Relaxed surfaces of SnSeLa2 (R-3m)

Miller indices refer to the conventional cell with roughly a = 4.5 Å, c = 22.0 Å. A slab's termination, or an adsorbate's site, needn't be the most stable one. Unless it was free, the lattice is the bulk crystal's, which may come from another functional.

A (10-14) slab (10 La, 5 Se and 5 Sn atoms), relaxed in r2SCAN+rVV10:
20
Lattice="4.4959 0 0 0 8.9659 0 0 0 28.3895" pbc="T T F"
Sn 2.248 2.113 7.716
La 0 4.441 7.906
Se 2.248 6.658 7.878
La 0 8.829 7.983
La 2.248 2.17 11.018
Sn 0 4.427 11.028
La 2.248 6.699 11.008
Se 0 8.914 11.005
La 0 0.025 14.168
Se 2.248 2.229 14.195
La 0 4.432 14.221
Sn 2.248 6.712 14.195
Sn 0 0.03 17.361
La 2.248 2.287 17.372
Se 0 4.509 17.384
La 2.248 6.724 17.382
La 0 4.594 20.407
La 0 0.016 20.483
Se 2.248 6.765 20.511
Sn 2.248 2.345 20.673

A (10-17) slab (24 La, 12 Se and 12 Sn atoms), relaxed in r2SCAN+rVV10:
48
Lattice="8.9917 0 0 -2.2479 11.6607 0 0 0 30.2851" pbc="T T F"
Se 0 6.541 7.937
La 2.106 4.596 8.479
La 6.888 4.59 8.479
Sn 4.49 2.457 8.939
Sn 0.006 2.349 8.98
La 2.27 0.329 9.813
La 6.724 0.347 9.837
Se 2.269 9.949 10.327
Se 6.719 9.947 10.292
La -0.004 7.763 10.661
La 4.498 7.857 10.957
Sn 2.264 5.612 11.45
Sn 6.725 5.603 11.442
La -0.001 3.41 12.111
La 4.496 3.42 12.078
Se 2.25 1.273 12.698
Se 6.743 1.282 12.718
La 2.236 10.808 13.342
La 6.758 10.789 13.28
Sn -0.001 8.591 13.868
Sn 4.499 8.617 13.948
La 6.753 6.436 14.548
La 2.239 6.435 14.551
Se 0.002 4.314 15.127
Se 4.494 4.314 15.158
La 2.257 2.193 15.734
La 6.734 2.191 15.737
Sn 8.988 0.01 16.337
Sn 4.497 0.036 16.417
La 0.012 9.48 16.943
La 4.482 9.499 17.006
Se 6.744 7.345 17.567
Se 2.246 7.354 17.587
La 0 5.207 18.207
La 4.497 5.218 18.175
Sn 2.231 3.016 18.835
Sn 6.762 3.025 18.844
La -0.002 0.77 19.328
La 4.5 0.864 19.624
Se -0.021 10.339 19.958
Se 4.521 10.341 19.993
La 6.764 8.28 20.448
La 2.226 8.298 20.472
Sn 0.006 6.171 21.346
Sn 4.489 6.278 21.305
La 2.389 4.031 21.806
La 6.6 4.038 21.806
Se 4.496 2.086 22.348
